W5Al2C3 (R-3m)

This crystal was modelled from Cr5Al2C3 (R-3m; itself a constructed crystal) by replacing Cr by W.

We optimised the atoms and lattice with plane-wave r2SCAN in VASP, keeping the symmetry. For comparison we relaxed it with PBEsol (VASP) and the machine-learned potential SevenNet-l3i5.

Computing times, on virtual CPUs of a shared Intel Xeon server
Method | k-points | One run
r2SCAN (VASP) | 12×12×12 | 2.6 min on 16 CPUs
PBEsol (VASP) | 12×12×12 | 1.8 min on 8 CPUs
SevenNet-l3i5 | n/a | 1 s on 1 CPU
One run is the wall time to compute the 10-atom cell from scratch, at fixed geometry with those k-points, plus any analysis of its bands, orbitals and charges, which differs between methods.

The formation energy's elemental references include diamond-cubic C. The density of states is a broadened average over interpolated bands, and can be 20% or more from the value at the Fermi level itself.

{"space_group": "R-3m (No. 166, hexagonal axes)", "abc_angstrom": [3.018, 3.018, 48.531], "angles": [90, 90, 120], "sites": [["C", "3b", 0, 0, 0.5], ["C", "6c", 0, 0, 0.3604], ["Al", "6c", 0, 0, 0.0971], ["W", "3a", 0, 0, 0], ["W", "6c", 0, 0, 0.1918], ["W", "6c", 0, 0, 0.2819]]}

Property | Method and value
Formation energy (eV/atom) | r2SCAN gives 0.093, PBEsol gives 0.048, SevenNet-l3i5 gives 0.040
Volume per atom (Å³) | r2SCAN gives 12.76, PBEsol gives 12.65, SevenNet-l3i5 gives 12.77
Bulk modulus (GPa) | SevenNet-l3i5 gives 244
Density of states at E_F (states/eV per atom) | r2SCAN gives 0.64, PBEsol gives 0.66

It has no band gap in r2SCAN, and the states at the Fermi level are mainly W d.

At 0 K, SevenNet-l3i5 finds it unstable, with imaginary vibration in a supercell of 40 atoms (down to 87i cm⁻¹). In r2SCAN it is unstable against its elements.